Relaxed point defects in CuMg2GaS4 (I-42m)

Each is one defect in a periodic cell, named by the atoms that it adds and removes. Nearby atoms may have rearranged, and its site needn't be the most stable one. Unless it was free, the lattice is the bulk crystal's, which may come from another functional.

One S vacancy (Cu6Ga6Mg12S23, charge +2), relaxed in r2SCAN:
47
Lattice="2.7468 -8.2403 -5.4599 2.7468 8.2403 -5.4599 8.2403 -2.7468 5.4599" pbc="T T T"
Mg 5.52 -2.79 -8.241
S 6.873 -4.151 -6.793
S 4.089 -1.402 -6.815
S 9.582 -1.357 -6.739
S 4.141 4.075 -6.743
Ga 5.525 -5.458 -5.51
Cu 8.234 -2.815 -5.501
Cu 2.74 -2.739 -5.402
Ga 5.079 -0.413 -5.117
S 4.116 6.815 -4.268
S 6.906 -6.739 -4.208
S 4.265 -4.051 -4.202
S 9.641 -4.122 -4.21
S 6.864 -1.373 -4.228
S 12.315 -1.385 -4.248
S 4.089 1.343 -4.21
S 9.636 1.324 -4.183
S 6.827 4.125 -4.204
Mg 2.473 -5.13 -3.157
Mg 5.845 -8.522 -3.143
Mg 10.936 -2.699 -2.75
Mg 8.314 -5.459 -2.702
Mg 2.696 0.021 -2.651
Mg 8.215 0.021 -2.71
Mg 5.522 2.697 -2.737
Mg 10.962 2.756 -2.701
Mg 8.245 5.45 -2.7
Mg 5.564 -2.732 -2.632
S 4.11 -1.377 -1.252
S 9.569 -1.384 -1.27
S 6.873 1.375 -1.251
S 9.585 4.085 -1.252
S 9.61 -6.882 -1.233
S 6.967 -4.078 -1.245
S 1.378 1.435 -1.231
Ga 8.216 -8.246 -0.053
Ga 2.749 -2.781 -0.068
Cu 5.495 -0.002 0.046
Cu 10.924 -0.004 -0.025
Ga 8.232 2.735 0.004
Ga 8.267 -2.71 0.053
Cu 5.854 -5.15 0.382
S 9.607 -4.094 1.315
S 6.87 -1.401 1.312
S 9.583 1.38 1.26
Mg 8.234 0.012 2.734
Cu 8.236 -2.747 5.403

One S vacancy (Cu6Ga6Mg12S23, charge -2), loosely relaxed in r2SCAN:
47
Lattice="2.7468 -8.2403 -5.4599 2.7468 8.2403 -5.4599 8.2403 -2.7468 5.4599" pbc="T T T"
Cu 5.519 0.001 -10.79
Mg 5.466 -2.709 -8.18
Mg 8.21 0.435 -7.766
Mg 5.935 2.526 -7.679
S 3.918 -1.573 -6.751
S 6.822 -4.163 -6.749
S 9.628 -1.363 -6.717
S 4.247 4.158 -6.707
Ga 5.441 0.172 -5.933
Cu 2.8 2.794 -5.463
Ga 5.482 -5.503 -5.425
Cu 8.179 -2.723 -5.44
Ga 11.013 -0.079 -5.384
Ga 5.508 5.562 -5.375
S 6.746 -1.282 -4.314
S 9.596 1.364 -4.263
S 6.906 4.077 -4.28
S 6.861 -6.88 -4.214
S 9.604 -4.14 -4.217
S 4.093 1.351 -4.192
S 4.088 -4.237 -4.119
S 12.427 -1.31 -4.042
S 4.235 6.947 -4.016
Mg 5.491 -2.719 -2.823
Mg 8.192 -0.04 -2.842
Mg 5.461 2.742 -2.804
Mg 8.2 -5.501 -2.729
Mg 11.01 -2.785 -2.727
Mg 2.75 0.011 -2.743
Mg 10.995 2.672 -2.735
S 9.528 -6.953 -1.276
S 6.933 -4.007 -1.312
S 4.108 -1.384 -1.277
S 9.63 -1.328 -1.318
S 1.378 1.379 -1.256
S 6.901 1.407 -1.33
S 9.623 4.105 -1.259
Cu 5.4 -5.726 -0.583
Ga 8.29 -2.699 -0.04
Cu 5.519 0.018 -0.041
Ga 8.224 2.757 -0.021
Cu 10.897 -5.648 0.069
S 9.593 1.41 1.239
S 9.565 -4.104 1.286
S 6.911 -1.374 1.269
Mg 5.48 -2.758 2.696
Mg 8.26 0.02 2.74

One S vacancy (Cu6Ga6Mg12S23, charge +1, atomic moments summing to 0.6 μB), relaxed in r2SCAN:
47
Lattice="2.7468 -8.2403 -5.4599 2.7468 8.2403 -5.4599 8.2403 -2.7468 5.4599" pbc="T T T"
Mg 5.501 -2.796 -8.228
S 4.125 -1.365 -6.89
S 6.878 -4.158 -6.796
S 9.604 -1.351 -6.759
S 4.146 4.096 -6.76
Ga 5.539 -5.474 -5.515
Cu 8.241 -2.801 -5.512
Cu 2.829 -2.652 -5.384
Ga 4.75 -0.738 -4.784
S 6.925 -1.381 -4.259
S 12.299 -1.379 -4.263
S 4.106 6.798 -4.265
S 6.913 -6.738 -4.184
S 4.277 -4.099 -4.191
S 9.631 -4.126 -4.223
S 9.646 1.332 -4.188
S 4.075 1.413 -4.233
S 6.835 4.125 -4.193
Mg 5.838 -8.536 -3.155
Mg 2.479 -5.158 -3.145
Mg 10.939 -2.715 -2.751
Mg 8.198 -0.007 -2.752
Mg 5.493 2.675 -2.763
Mg 8.319 -5.438 -2.684
Mg 5.573 -2.66 -2.687
Mg 2.763 0.039 -2.701
Mg 10.964 2.768 -2.709
Mg 8.259 5.453 -2.709
S 6.943 -4.045 -1.258
S 9.571 -1.372 -1.287
S 6.876 1.369 -1.272
S 9.58 4.077 -1.251
S 9.64 -6.85 -1.216
S 4.112 -1.37 -1.211
S 1.399 1.406 -1.236
Ga 8.226 -8.224 -0.075
Ga 2.758 -2.783 -0.059
Ga 8.264 -2.689 0.035
Cu 10.936 0.015 -0.042
Ga 8.216 2.724 0.008
Cu 5.506 0.013 0.059
Cu 5.868 -5.138 0.379
S 9.578 1.374 1.244
S 9.577 -4.067 1.31
S 6.884 -1.383 1.323
Mg 8.256 0.021 2.754
Cu 8.233 -2.75 5.404

One S vacancy (Cu6Ga6Mg12S23, charge -1, atomic moments summing to 0.5 μB), relaxed in r2SCAN:
47
Lattice="2.7468 -8.2403 -5.4599 2.7468 8.2403 -5.4599 8.2403 -2.7468 5.4599" pbc="T T T"
Cu 5.515 0.005 -10.816
Mg 5.477 -2.724 -8.172
Mg 8.147 0.305 -7.841
Mg 5.793 2.588 -7.815
S 6.838 -4.163 -6.731
S 4.05 -1.45 -6.72
S 9.637 -1.34 -6.719
S 4.194 4.154 -6.715
Ga 5.611 0.176 -5.825
Cu 8.216 -2.724 -5.457
Cu 2.768 2.759 -5.46
Ga 5.489 -5.514 -5.44
Ga 11.023 -0.046 -5.401
S 6.8 -1.292 -4.283
S 9.571 1.368 -4.279
S 6.881 4.069 -4.282
S 6.821 -6.883 -4.163
S 9.627 -4.139 -4.205
S 4.16 1.338 -4.248
S 4.103 -4.225 -4.136
S 12.416 -1.306 -4.051
S 4.217 6.925 -4.046
Mg 5.481 -2.706 -2.823
Mg 2.765 0.014 -2.789
Mg 8.203 -0.021 -2.793
Mg 5.464 2.734 -2.782
Mg 10.975 2.703 -2.752
Mg 8.213 5.475 -2.762
Mg 8.232 -5.507 -2.745
Mg 11.006 -2.778 -2.714
S 9.569 -6.929 -1.272
S 6.883 -4.061 -1.338
S 4.093 -1.382 -1.288
S 9.59 -1.368 -1.299
S 1.396 1.367 -1.272
S 6.886 1.404 -1.295
S 9.61 4.11 -1.261
Cu 5.388 -5.658 -0.374
Cu 10.962 -5.575 0.031
Ga 8.236 -2.739 -0.038
Cu 5.484 0.017 -0.018
Ga 8.237 2.75 -0.008
Ga 2.749 -2.692 0.052
S 9.562 -4.107 1.259
S 6.883 -1.395 1.258
S 9.594 1.399 1.261
Mg 8.25 -0.011 2.729

One S vacancy (Cu6Ga6Mg12S23, charge -3, atomic moments summing to 0.6 μB), loosely relaxed in r2SCAN:
47
Lattice="2.7468 -8.2403 -5.4599 2.7468 8.2403 -5.4599 8.2403 -2.7468 5.4599" pbc="T T T"
Cu 5.486 0.036 -10.791
S 6.902 -1.09 -9.362
Mg 5.481 -2.614 -8.152
Mg 5.921 2.416 -7.737
S 6.835 -4.114 -6.757
S 9.653 -1.374 -6.771
S 4.221 4.036 -6.81
S 3.905 -1.539 -6.711
Ga 5.36 0.335 -5.88
Cu 8.19 -2.668 -5.468
Cu 2.793 2.801 -5.48
Ga 5.502 -5.481 -5.444
Ga 10.996 -0.083 -5.412
Ga 5.443 5.472 -5.293
S 6.909 -6.858 -4.264
S 6.754 -1.243 -4.326
S 9.595 1.35 -4.29
S 7.021 3.926 -4.255
S 9.612 -4.116 -4.228
S 4.113 -4.235 -4.127
S 12.39 -1.304 -4.08
S 4 1.416 -4.066
Mg 5.503 -2.687 -2.839
Mg 8.196 -0.027 -2.841
Mg 5.497 2.757 -2.775
Mg 8.241 5.414 -2.78
Mg 8.206 -5.488 -2.744
Mg 11.021 -2.77 -2.717
Mg 2.743 -0.025 -2.671
Mg 11.004 2.622 -2.741
Mg 5.474 -7.811 -2.392
S 9.528 -6.941 -1.286
S 6.939 -4.005 -1.329
S 4.122 -1.431 -1.28
S 9.616 -1.34 -1.304
S 6.919 1.394 -1.296
S 9.66 4.086 -1.253
S 1.363 1.398 -1.244
Cu 5.38 -5.863 -0.646
Cu 5.513 -0.032 -0.065
Ga 8.284 -2.719 -0.03
Ga 8.243 2.764 -0.005
Cu 10.909 -5.661 0.053
S 9.563 -4.111 1.306
S 6.919 -1.388 1.283
S 9.616 1.444 1.268
Mg 8.27 0.03 2.735

One Mg vacancy (Cu6Ga6Mg11S24, charge -2), loosely relaxed in r2SCAN:
47
Lattice="2.7468 -8.2403 -5.4599 2.7468 8.2403 -5.4599 8.2403 -2.7468 5.4599" pbc="T T T"
Mg 5.504 -2.718 -8.188
Mg 8.177 0.084 -8.161
S 9.616 -1.327 -6.757
S 6.779 1.395 -6.752
S 4.207 4.089 -6.756
S 6.85 -4.139 -6.741
S 4.145 -1.346 -6.729
Cu 8.242 -2.726 -5.469
Cu 13.686 -2.702 -5.452
Ga 5.547 0.039 -5.498
Cu 8.198 2.683 -5.486
Cu 2.797 2.794 -5.492
Ga 5.425 5.446 -5.484
Ga 5.443 -5.438 -5.424
Cu 2.805 -2.794 -5.449
Ga 11.025 -0.053 -5.421
S 6.849 -6.833 -4.203
S 4.085 -4.216 -4.166
S 9.658 -4.116 -4.178
S 6.823 -1.375 -4.162
S 12.391 -1.287 -4.18
S 4.141 1.335 -4.169
S 9.635 1.339 -4.186
S 6.847 4.151 -4.172
S 4.139 6.87 -4.19
Mg 5.41 -2.82 -2.769
Mg 11.079 -2.669 -2.762
Mg 8.235 -5.484 -2.739
Mg 2.758 -0.027 -2.731
Mg 8.245 -0.021 -2.739
Mg 5.49 2.747 -2.742
Mg 11.049 2.659 -2.695
Mg 8.226 5.5 -2.722
S 9.573 -6.886 -1.292
S 6.874 -4.107 -1.267
S 4.096 -1.416 -1.258
S 9.601 -1.399 -1.258
S 1.413 1.389 -1.298
S 6.899 1.397 -1.27
S 9.6 4.081 -1.295
Ga 8.244 -2.766 -0.004
Cu 5.486 -0.001 -0.012
Ga 8.25 2.763 0.004
S 9.591 -4.122 1.266
S 6.895 -1.397 1.274
S 9.594 1.404 1.278
Mg 8.243 0.005 2.745

One Mg vacancy (Cu6Ga6Mg11S24, charge -1, atomic moments summing to 0.8 μB), relaxed in r2SCAN:
47
Lattice="2.7468 -8.2403 -5.4599 2.7468 8.2403 -5.4599 8.2403 -2.7468 5.4599" pbc="T T T"
Mg 5.508 -2.728 -8.185
S 9.61 -1.333 -6.759
S 6.851 -4.136 -6.735
S 4.153 -1.342 -6.725
S 6.8 1.399 -6.721
S 4.193 4.081 -6.748
Cu 2.814 -2.792 -5.453
Cu 8.244 -2.727 -5.463
Ga 11.022 -0.056 -5.45
Ga 5.537 0.037 -5.475
Cu 8.211 2.68 -5.469
Cu 2.799 2.803 -5.483
Ga 5.434 5.447 -5.485
Ga 5.451 -5.439 -5.43
Cu 13.682 -2.707 -5.445
S 6.843 -6.833 -4.205
S 4.079 -4.215 -4.172
S 9.66 -4.115 -4.184
S 6.823 -1.379 -4.167
S 12.394 -1.282 -4.188
S 4.132 1.336 -4.162
S 9.637 1.33 -4.196
S 6.841 4.148 -4.17
S 4.135 6.867 -4.189
Mg 5.41 -2.815 -2.768
Mg 11.071 -2.676 -2.769
Mg 5.436 -8.159 -2.711
Mg 8.237 -5.485 -2.749
Mg 2.75 -0.027 -2.717
Mg 8.238 -0.026 -2.737
Mg 5.487 2.744 -2.728
Mg 11.046 2.669 -2.706
S 9.581 -6.885 -1.295
S 6.88 -4.106 -1.268
S 4.092 -1.418 -1.255
S 9.604 -1.399 -1.263
S 1.404 1.398 -1.288
S 6.9 1.393 -1.271
S 9.597 4.089 -1.29
Ga 8.245 -2.757 -0.004
Cu 5.483 0.001 -0.013
Ga 8.244 2.759 0
S 9.593 -4.119 1.265
S 6.894 -1.395 1.266
S 9.602 1.404 1.267
Mg 5.48 -2.734 2.73
Mg 8.244 0.003 2.73

One Ga vacancy (Cu6Ga5Mg12S24, charge -3), relaxed in r2SCAN:
47
Lattice="2.7468 -8.2403 -5.4599 2.7468 8.2403 -5.4599 8.2403 -2.7468 5.4599" pbc="T T T"
Cu 5.477 -0.01 -10.88
Mg 5.428 -2.698 -8.117
Mg 8.199 0.072 -8.133
Mg 5.569 2.688 -8.125
S 4.087 -1.392 -6.755
S 6.843 -4.151 -6.727
S 9.629 -1.38 -6.741
S 6.906 1.394 -6.745
S 4.153 4.156 -6.735
Ga 5.479 -5.473 -5.457
Cu 8.201 -2.742 -5.392
Ga 10.949 -0.035 -5.441
Cu 2.792 2.742 -5.386
S 6.861 -6.854 -4.215
S 9.631 -4.155 -4.207
S 4.107 -4.146 -4.2
S 6.871 -1.402 -4.174
S 12.317 -1.354 -4.163
S 9.64 1.346 -4.167
S 4.107 1.386 -4.165
S 6.861 4.155 -4.178
S 4.154 6.835 -4.166
Mg 5.552 -2.719 -2.801
Mg 8.185 -0.093 -2.794
Mg 2.804 0.068 -2.783
Mg 5.416 2.707 -2.793
Mg 8.225 -5.48 -2.734
Mg 11.013 -2.819 -2.667
S 9.538 -6.93 -1.28
S 6.914 -4.078 -1.25
S 4.099 -1.409 -1.284
S 9.617 -1.356 -1.265
S 6.906 1.406 -1.308
S 9.592 4.094 -1.275
S 1.372 1.374 -1.249
Cu 5.501 -5.502 -0.074
Cu 10.973 -5.49 -0.115
Cu 5.513 0.005 -0.051
Ga 2.756 -2.745 0.007
Ga 8.291 -2.724 -0.021
Ga 8.224 2.731 0.008
S 9.586 -4.097 1.283
S 6.91 -1.378 1.275
S 9.595 1.406 1.256
Mg 8.253 -5.502 2.727
Mg 5.5 -2.737 2.723
Mg 8.27 0.022 2.74

One Ga vacancy (Cu6Ga5Mg12S24, charge -2, atomic moments summing to 0.8 μB), relaxed in r2SCAN:
47
Lattice="2.7468 -8.2403 -5.4599 2.7468 8.2403 -5.4599 8.2403 -2.7468 5.4599" pbc="T T T"
Cu 5.484 -0.009 -10.882
Mg 5.438 -2.701 -8.121
Mg 8.196 0.059 -8.136
Mg 5.546 2.679 -8.121
S 6.848 -4.153 -6.722
S 4.108 -1.391 -6.737
S 9.634 -1.378 -6.736
S 6.908 1.397 -6.732
S 4.149 4.159 -6.736
Ga 5.48 -5.488 -5.458
Cu 8.206 -2.737 -5.375
Ga 10.962 -0.033 -5.438
Cu 2.768 2.739 -5.394
S 6.855 -6.86 -4.21
S 4.092 -4.169 -4.202
S 9.635 -4.149 -4.202
S 6.876 -1.432 -4.153
S 12.319 -1.36 -4.163
S 4.093 1.421 -4.163
S 9.647 1.356 -4.176
S 6.869 4.16 -4.185
S 4.151 6.833 -4.166
Mg 5.497 -2.742 -2.788
Mg 8.19 -0.056 -2.795
Mg 2.796 0.057 -2.783
Mg 5.441 2.726 -2.782
Mg 8.22 -5.491 -2.735
Mg 11.031 -2.814 -2.659
S 9.545 -6.925 -1.276
S 6.904 -4.074 -1.264
S 4.092 -1.402 -1.285
S 9.606 -1.36 -1.282
S 1.377 1.37 -1.253
S 6.899 1.404 -1.303
S 9.598 4.099 -1.276
Cu 5.509 -5.508 -0.091
Cu 10.998 -5.498 -0.123
Ga 2.754 -2.74 0.009
Ga 8.28 -2.721 -0.017
Cu 5.504 0.004 -0.045
Ga 8.232 2.738 -0.013
S 9.593 -4.094 1.263
S 6.909 -1.374 1.268
S 9.592 1.406 1.257
Mg 8.26 -5.488 2.721
Mg 5.507 -2.732 2.719
Mg 8.265 0.012 2.744

One interstitial S atom (Cu6Ga6Mg12S25, charge -2), loosely relaxed in r2SCAN:
49
Lattice="2.7468 -8.2403 -5.4599 2.7468 8.2403 -5.4599 8.2403 -2.7468 5.4599" pbc="T T T"
Mg 5.193 -2.819 -8.387
Mg 5.505 2.634 -8.252
S 6.639 -4.09 -6.886
S 9.544 -1.297 -6.788
S 4.286 4.141 -6.842
S 6.916 1.416 -6.698
S 4.298 -1.226 -6.579
Cu 3.031 2.49 -5.772
Cu 7.906 -2.534 -5.737
Ga 5.488 -5.481 -5.498
Cu 2.745 -2.748 -5.455
Ga 5.586 0.084 -5.362
Ga 10.858 -0.119 -5.307
S 9.217 -3.871 -4.557
S 6.843 -6.8 -4.184
S 4.148 -4.171 -4.181
S 4.096 6.816 -4.205
S 12.249 -1.508 -4.099
S 6.857 -1.289 -4.085
S 4.221 1.401 -4.122
S 6.879 4.185 -4.149
S 9.562 1.317 -4.045
S 10.948 -5.56 -2.915
Mg 5.442 -8.202 -2.777
Mg 8.439 -5.455 -2.781
Mg 10.859 -3.096 -2.829
Mg 5.522 -2.788 -2.718
Mg 2.759 0.039 -2.731
Mg 10.957 2.74 -2.652
Mg 5.508 2.833 -2.648
Mg 8.241 -0.027 -2.539
S 9.648 -1.595 -1.351
S 6.94 -4.14 -1.258
S 4.113 -1.392 -1.269
S 1.352 1.423 -1.298
S 6.84 1.415 -1.199
S 9.537 4.083 -1.219
S 9.428 -7.072 -1.056
Ga 8.258 -2.763 0.028
Ga 2.761 -2.744 0.008
Cu 5.478 -0.01 0.04
Cu 5.552 -5.468 0.061
Ga 8.177 2.738 0.205
S 9.884 1.046 0.815
S 9.584 -4.113 1.329
S 6.935 -1.367 1.304
Mg 8.344 0.212 2.636
Mg 5.519 -2.685 2.795
Cu 8.216 -2.731 5.439

One interstitial S atom (Cu6Ga6Mg12S25, charge -1, atomic moments summing to 0.8 μB), loosely relaxed in r2SCAN:
49
Lattice="2.7468 -8.2403 -5.4599 2.7468 8.2403 -5.4599 8.2403 -2.7468 5.4599" pbc="T T T"
Mg 5.251 -2.809 -8.356
Mg 5.509 2.653 -8.237
S 6.677 -4.103 -6.841
S 9.572 -1.303 -6.777
S 4.244 4.127 -6.805
S 6.886 1.383 -6.691
S 4.248 -1.276 -6.602
Cu 7.897 -2.498 -5.713
Cu 3.039 2.449 -5.723
Ga 5.479 -5.486 -5.468
Cu 2.75 -2.741 -5.451
Ga 5.555 0.043 -5.378
Ga 5.498 5.493 -5.438
Ga 10.898 -0.076 -5.34
S 9.192 -3.806 -4.491
S 6.85 -6.806 -4.18
S 4.144 -4.158 -4.166
S 6.872 4.169 -4.156
S 4.102 6.822 -4.189
S 12.265 -1.469 -4.118
S 6.826 -1.295 -4.075
S 9.578 1.327 -4.082
S 4.224 1.35 -4.1
S 10.951 -5.547 -3.166
Mg 5.452 -8.2 -2.77
Mg 8.393 -5.451 -2.781
Mg 10.887 -3.032 -2.825
Mg 5.503 -2.791 -2.686
Mg 2.739 0.024 -2.699
Mg 10.966 2.734 -2.676
Mg 5.504 2.822 -2.667
Mg 8.254 -0.02 -2.587
S 9.639 -1.556 -1.329
S 1.352 1.423 -1.273
S 6.936 -4.135 -1.244
S 4.1 -1.398 -1.25
S 6.842 1.4 -1.217
S 9.556 4.089 -1.224
S 9.478 -7.009 -1.097
Cu 10.975 -10.971 0.001
Cu 5.532 -5.477 0.039
Ga 8.256 -2.763 0.041
Cu 5.473 -0.016 0.045
Ga 8.17 2.756 0.065
S 9.942 0.992 0.925
S 9.589 -4.111 1.332
S 6.926 -1.37 1.302
Mg 8.317 0.17 2.66
Mg 5.513 -2.7 2.77

One interstitial Mg atom (Cu6Ga6Mg13S24, charge +2), loosely relaxed in r2SCAN:
49
Lattice="2.7468 -8.2403 -5.4599 2.7468 8.2403 -5.4599 8.2403 -2.7468 5.4599" pbc="T T T"
Mg 5.559 -2.711 -8.11
S 4.094 -1.359 -6.755
S 6.875 -4.176 -6.734
S 9.618 -1.31 -6.721
S 6.817 1.353 -6.729
S 4.145 4.153 -6.712
Cu 2.797 -2.78 -5.454
Cu 8.214 -2.708 -5.523
Ga 5.445 0.003 -5.509
Cu 2.8 2.748 -5.485
Cu 8.201 2.726 -5.48
Cu 2.767 -8.212 -5.416
Ga 5.543 -5.509 -5.43
Ga 5.494 5.504 -5.432
S 6.769 -1.388 -4.262
S 6.889 -6.867 -4.176
S 4.167 -4.169 -4.199
S 9.578 -4.063 -4.191
S 12.35 -1.311 -4.203
S 4.102 1.334 -4.208
S 9.656 1.413 -4.216
S 6.866 4.144 -4.195
S 4.133 6.842 -4.173
Mg 8.218 -0.012 -3.01
Mg 11.051 -2.74 -2.797
Mg 5.439 2.773 -2.825
Mg 5.475 -8.216 -2.73
Mg 2.753 -5.472 -2.728
Mg 8.252 -5.503 -2.739
Mg 5.48 -2.763 -2.743
Mg 2.779 -0.028 -2.711
Mg 10.992 2.74 -2.698
Mg 8.159 5.499 -2.684
S 6.853 -4.151 -1.288
S 4.123 -1.423 -1.258
S 9.528 -1.433 -1.323
S 6.936 1.434 -1.326
S 9.63 4.181 -1.275
S 9.578 -6.842 -1.232
S 1.47 1.338 -1.211
Ga 8.234 -8.218 0.003
Ga 8.253 -2.981 0.007
Cu 5.445 -0.014 -0.01
Mg 8.24 0.007 0
Ga 8.228 2.977 -0.008
S 9.65 -4.163 1.296
S 6.967 -1.442 1.327
S 9.533 1.454 1.314
Mg 8.274 -0.009 3.007

One interstitial Mg atom (Cu6Ga6Mg13S24, charge +1, atomic moments summing to 0.7 μB), loosely relaxed in r2SCAN:
49
Lattice="2.7468 -8.2403 -5.4599 2.7468 8.2403 -5.4599 8.2403 -2.7468 5.4599" pbc="T T T"
Cu 5.5 0.019 -10.832
Mg 5.566 -2.747 -8.069
S 4.086 -1.353 -6.772
S 6.929 -4.189 -6.709
S 9.637 -1.289 -6.748
S 6.82 1.355 -6.743
S 4.102 4.144 -6.73
Cu 2.795 -2.772 -5.456
Cu 8.269 -2.702 -5.549
Ga 5.459 -0.023 -5.523
Cu 2.806 2.727 -5.454
Cu 8.204 2.729 -5.477
Ga 5.586 -5.513 -5.423
Ga 5.448 5.474 -5.438
S 6.76 -1.451 -4.324
S 6.929 -6.858 -4.154
S 4.181 -4.169 -4.207
S 12.345 -1.291 -4.187
S 4.105 1.282 -4.25
S 9.64 1.394 -4.208
S 6.846 4.142 -4.202
S 9.569 -3.951 -4.128
S 4.128 6.819 -4.145
Mg 8.157 -0.058 -3.038
Mg 5.408 2.744 -2.859
Mg 5.482 -8.205 -2.75
Mg 2.756 -5.451 -2.729
Mg 8.299 -5.464 -2.731
Mg 5.491 -2.77 -2.738
Mg 11.024 -2.662 -2.732
Mg 2.777 -0.037 -2.725
Mg 10.951 2.779 -2.698
Mg 8.177 5.539 -2.744
S 6.717 1.214 -1.539
S 6.87 -4.136 -1.268
S 4.069 -1.477 -1.272
S 9.485 -1.35 -1.291
S 9.643 4.277 -1.313
S 9.609 -6.863 -1.247
S 1.518 1.278 -1.134
Cu 5.392 -0.04 -0.065
Ga 8.24 -8.201 -0.003
Ga 8.246 -2.885 0.009
Mg 8.224 0.28 0.01
Ga 8.226 3.004 0.018
S 9.625 -4.145 1.274
S 6.973 -1.365 1.29
S 9.762 1.194 1.544
Mg 8.332 -0.095 3.046

One interstitial Ga atom (Cu6Ga7Mg12S24, charge +3), relaxed in r2SCAN:
49
Lattice="2.7468 -8.2403 -5.4599 2.7468 8.2403 -5.4599 8.2403 -2.7468 5.4599" pbc="T T T"
Mg 8.225 -0.02 -8.202
Mg 5.773 -2.737 -8.149
S 4.193 -1.323 -6.805
S 6.829 1.356 -6.76
S 9.644 -1.386 -6.746
S 4.102 4.154 -6.73
S 6.906 -4.199 -6.646
Cu 8.031 -2.516 -5.669
Cu 2.974 2.53 -5.683
Ga 5.442 -5.536 -5.466
Ga 5.504 5.476 -5.464
Ga 10.874 -0.076 -5.361
Ga 5.605 0.129 -5.334
S 6.788 -6.916 -4.256
S 4.113 -4.121 -4.259
S 12.406 -1.3 -4.251
S 6.844 -1.33 -4.154
S 9.592 1.373 -4.219
S 6.807 4.086 -4.206
S 4.158 6.865 -4.24
S 4.127 1.328 -4.147
S 9.767 -4.216 -3.989
Mg 7.98 -5.525 -2.779
Mg 5.439 -2.747 -2.751
Mg 8.202 5.425 -2.778
Mg 2.751 -5.425 -2.733
Mg 11.063 -2.469 -2.675
Mg 2.72 -0.082 -2.742
Mg 8.238 0.039 -2.705
Mg 5.505 2.726 -2.707
Ga 10.995 -5.487 -2.528
S 9.523 -6.935 -1.399
S 6.822 -4.099 -1.294
S 4.076 -1.426 -1.288
S 1.398 1.343 -1.295
S 9.612 4.114 -1.283
S 9.542 -1.349 -1.214
S 6.867 1.371 -1.219
Cu 10.962 -5.513 -0.086
Ga 8.26 2.752 -0.143
Cu 5.453 -5.49 -0.047
Ga 8.197 -2.799 -0.021
Cu 5.449 -0.047 -0.043
S 9.586 -4.145 1.198
S 6.805 -1.473 1.202
S 9.494 1.494 1.481
Mg 8.235 -5.501 2.693
Mg 8.166 -0.271 2.701
Cu 8.25 -2.76 5.424

One interstitial Ga atom (Cu6Ga7Mg12S24, charge +1), loosely relaxed in r2SCAN:
49
Lattice="2.7468 -8.2403 -5.4599 2.7468 8.2403 -5.4599 8.2403 -2.7468 5.4599" pbc="T T T"
Mg 5.538 -2.747 -8.172
Mg 8.137 -0.062 -8.018
S 6.899 -4.115 -6.689
S 4.203 -1.338 -6.734
S 9.725 -1.346 -6.75
S 6.831 1.388 -6.652
S 4.099 4.057 -6.725
Ga 5.391 -5.318 -5.475
Cu 2.808 -2.711 -5.526
Cu 8.309 -2.689 -5.479
Cu 2.864 -8.18 -5.425
Ga 5.505 0.011 -5.417
Cu 2.749 2.696 -5.421
Ga 5.44 5.354 -5.442
S 9.728 -4.076 -4.245
S 4.109 -4.025 -4.152
S 12.421 -1.355 -4.184
S 6.891 -1.349 -4.189
S 9.707 1.341 -4.225
S 6.885 4.12 -4.198
S 4.195 6.819 -4.192
S 4.151 1.34 -4.139
S 6.518 -6.641 -3.968
Mg 8.431 -5.542 -2.77
Mg 8.39 -0.068 -2.804
Mg 2.711 -0.004 -2.773
Mg 2.79 -5.489 -2.722
Mg 5.619 -2.778 -2.733
Mg 11.07 -2.731 -2.732
Mg 5.493 2.776 -2.741
S 7.212 1.594 -1.487
S 3.997 -1.547 -1.358
S 6.98 -4.191 -1.333
S 9.648 -1.437 -1.268
S 1.463 1.429 -1.261
S 9.79 4.222 -1.321
S 9.687 -6.918 -1.237
Ga 8.354 -2.89 -0.071
Ga 8.331 -8.246 0.007
Cu 5.568 -5.495 -0.022
Ga 8.469 2.943 -0.029
Cu 4.09 -0.039 0.145
Ga 6.507 0.83 0.722
S 9.67 -4.172 1.245
S 9.652 1.43 1.246
S 7.081 -1.562 1.263
Mg 8.294 -5.525 2.703
Mg 5.532 -2.764 2.706
Mg 8.31 -0.005 2.74

S in place of one Cu atom (Cu5Ga6Mg12S25, charge +1), relaxed in r2SCAN:
48
Lattice="2.7468 -8.2403 -5.4599 2.7468 8.2403 -5.4599 8.2403 -2.7468 5.4599" pbc="T T T"
Mg 5.44 -2.78 -8.226
S 6.887 -4.101 -6.779
S 4.133 -1.336 -6.788
S 9.626 -1.336 -6.779
S 6.81 1.34 -6.743
S 4.118 4.077 -6.737
Cu 8.264 -2.709 -5.482
Ga 5.462 -0.004 -5.47
Ga 5.559 5.339 -5.534
Ga 5.643 -5.335 -5.362
S 3.231 -7.75 -5.025
S 6.888 -6.822 -4.189
S 4.161 -4.07 -4.201
S 9.632 -4.144 -4.243
S 6.841 -1.349 -4.231
S 12.201 -1.135 -4.158
S 4.085 1.311 -4.171
S 9.564 1.362 -4.217
S 6.851 4.044 -4.202
S 4.327 6.702 -4.151
Mg 10.941 -2.755 -2.764
Mg 2.747 -0.126 -2.762
Mg 5.504 -8.182 -2.738
Mg 2.801 -5.452 -2.742
Mg 8.273 -5.448 -2.742
Mg 5.533 -2.711 -2.728
Mg 8.214 -0.021 -2.738
Mg 5.484 2.676 -2.732
Mg 10.938 2.694 -2.722
Mg 8.208 5.403 -2.708
S 9.597 -6.854 -1.278
S 6.875 -4.115 -1.286
S 4.093 -1.434 -1.255
S 9.565 -1.419 -1.278
S 6.82 1.299 -1.258
S 9.496 3.96 -1.306
S 1.476 1.474 -1.168
Ga 8.126 -8.137 -0.104
Cu 5.477 -5.514 -0.047
Cu 10.995 -5.444 -0.033
Ga 8.223 -2.774 -0.007
Cu 5.474 -0.065 0.03
Cu 10.956 -0.046 -0.006
Ga 8.19 2.666 -0.042
S 9.551 -4.148 1.27
S 6.849 -1.471 1.29
S 9.555 1.325 1.278
Mg 8.124 -0.005 2.689
